Relaxed point defects in Ba2ScWO6 (Fm-3m)

Each is one defect in a periodic cell, named by the atoms that it adds and removes. Nearby atoms may have rearranged, and its site needn't be the most stable one. Unless it was free, the lattice is the bulk crystal's, which may come from another functional.

One O vacancy (Ba12O35Sc6W6, net moment 1.5 μB), relaxed in r2SCAN:
59
Lattice="4.0913 8.1825 -4.0913 -4.0913 -4.0913 -8.1825 -4.0913 8.1825 4.0913" pbc="T T T"
O 0.05 4.09 -10.277
Ba -2.004 2.063 -10.245
Ba -2.007 6.113 -10.244
O -4.051 -2.089 -8.184
Sc -4.066 -0.002 -8.2
O -1.96 0.02 -8.177
O -4.086 2.122 -8.179
W -4.081 4.09 -8.182
O -2.125 4.085 -8.163
Sc 0.022 4.093 -8.182
O -4.081 6.053 -8.183
O 0.027 6.197 -8.181
Sc -4.064 8.181 -8.192
O -1.965 8.157 -8.187
O -4.043 10.272 -8.188
O -4.121 4.089 -6.196
Ba -2.019 6.141 -6.155
O 0.011 8.183 -6.231
Ba -2.023 2.036 -6.147
O 0.023 4.087 -6.068
Ba 2.081 6.156 -6.124
O -4.072 8.17 -6.053
Ba -2.044 10.199 -6.125
O -4.082 0.006 -6.05
W -4.08 0.002 -4.091
O -2.093 0.024 -4.097
O -4.121 2.009 -4.091
O 0.028 2.133 -4.098
W -8.138 4.092 -4.092
Sc -3.955 4.082 -4.093
O -1.953 4.095 -4.096
W 0.041 4.094 -4.099
O 0.019 6.046 -4.097
O -4.121 6.179 -4.09
W -4.08 8.171 -4.092
O -2.101 8.154 -4.093
Sc 0.031 8.179 -4.087
O 2.09 8.18 -4.095
O -4.063 10.151 -4.089
O 0.009 10.309 -4.102
O -1.936 12.271 -4.079
O 0.026 4.095 -2.122
O -4.072 8.178 -2.131
Ba -2.029 10.223 -2.055
O 0.029 12.265 -2.142
Ba -2.004 2.015 -2.026
O -4.116 4.09 -1.986
Ba -2.021 6.143 -2.047
Ba -6.139 6.161 -2.023
O 0.015 8.177 -1.964
W -4.083 4.085 -0.009
O -2.122 4.09 -0.028
O -4.072 6.052 -0.01
Sc -4.077 8.182 0.006
O -1.947 8.181 -0.022
O -2.087 12.272 -0.007
Ba -2.037 6.112 2.031
Ba -2.034 10.251 2.03
O -4.036 8.185 2.089
